Relaxed structures: Hg0.6875Zn0.3125S0.0625Te0.9375/Hg0.5625Mg0.4375Te on CdTe(001)

Each layer is strained to the substrate's lattice, and an alloy is one quasirandom cell.

A superlattice of the two layers (Hg31Mg11S2Te46Zn6), relaxed in r2SCAN:
96
Lattice="9.232 0 0 0 9.232 0 0 0 37.7047" pbc="T T T"
Hg 9.212 9.199 0.555
Hg 4.625 0.035 0.729
Zn 0.006 4.594 0.681
Hg 4.637 4.576 0.816
Te 2.158 4.573 2.239
Te 2.249 9.215 2.238
Te 7.098 4.564 2.269
Te 6.977 9.225 2.281
Hg 2.091 2.258 3.889
Hg 2.211 6.896 3.853
Hg 7.043 6.892 3.873
Hg 7.16 2.263 3.955
Te 4.603 2.293 5.269
Te 4.619 6.943 5.351
S 0.037 2.177 5.515
Te 0.016 7.034 5.598
Zn 0.029 0.218 6.836
Hg 4.564 4.586 6.859
Hg 4.567 0.045 6.973
Hg 0.03 4.437 6.961
Te 7.061 0.146 8.372
Te 2.158 0.03 8.485
Te 6.9 4.49 8.461
Te 2.323 4.603 8.571
Zn 2.276 2.289 9.926
Zn 6.962 2.29 9.923
Zn 2.269 6.952 9.908
Hg 6.993 6.964 9.875
Te 4.619 2.275 11.232
Te 4.521 6.977 11.332
Te 0.003 2.41 11.357
Te 0.119 6.829 11.456
Hg 0.024 0.034 12.919
Zn 0.026 4.591 12.902
Hg 4.595 4.584 12.865
Hg 4.581 0.068 12.992
Te 2.195 4.549 14.429
Te 7.041 4.581 14.371
Te 6.944 0.036 14.532
Te 2.279 0.05 14.604
Hg 2.293 6.854 16.04
Hg 6.932 6.868 16.014
Hg 2.13 2.358 16.249
Hg 7.098 2.358 16.156
Te 4.633 2.365 17.629
Te 4.622 6.87 17.647
S 9.207 2.348 17.697
Te 9.22 6.945 17.666
Hg 9.219 0.164 19.141
Hg 4.617 0.019 19.191
Hg 9.215 4.528 19.159
Mg 4.627 4.602 19.258
Te 2.284 0.02 20.8
Te 6.939 0.015 20.829
Te 2.311 4.638 20.782
Te 6.909 4.587 20.828
Hg 2.329 2.329 22.436
Mg 6.934 2.298 22.395
Mg 2.271 6.935 22.365
Mg 6.952 6.916 22.357
Te 4.613 6.875 23.893
Te 4.673 2.345 24.015
Te 9.198 2.35 24.01
Te 9.226 6.873 23.957
Hg 4.632 9.188 25.546
Mg 4.627 4.646 25.583
Mg 9.22 4.626 25.615
Hg 9.22 9.219 25.568
Te 2.317 4.614 27.134
Te 6.914 4.661 27.174
Te 2.317 9.225 27.172
Te 6.919 9.198 27.218
Hg 2.318 2.308 28.793
Hg 6.907 2.314 28.8
Hg 2.319 6.915 28.798
Mg 6.902 6.914 28.804
Te 0 2.305 30.42
Te 4.645 6.905 30.422
Te 9.199 6.939 30.375
Te 4.61 2.304 30.456
Mg 4.61 4.618 31.997
Hg 9.214 4.64 32.019
Hg 9.224 9.221 32.049
Hg 4.618 9.212 32.093
Te 6.864 4.618 33.625
Te 2.339 4.675 33.594
Te 2.289 9.188 33.707
Te 6.939 9.209 33.739
Mg 6.944 2.342 35.204
Hg 2.3 2.358 35.219
Mg 2.314 6.88 35.291
Mg 6.91 6.867 35.258
Te 4.656 2.327 36.791
Te 9.203 2.426 36.835
Te 9.219 6.753 36.817
Te 4.621 6.896 36.845
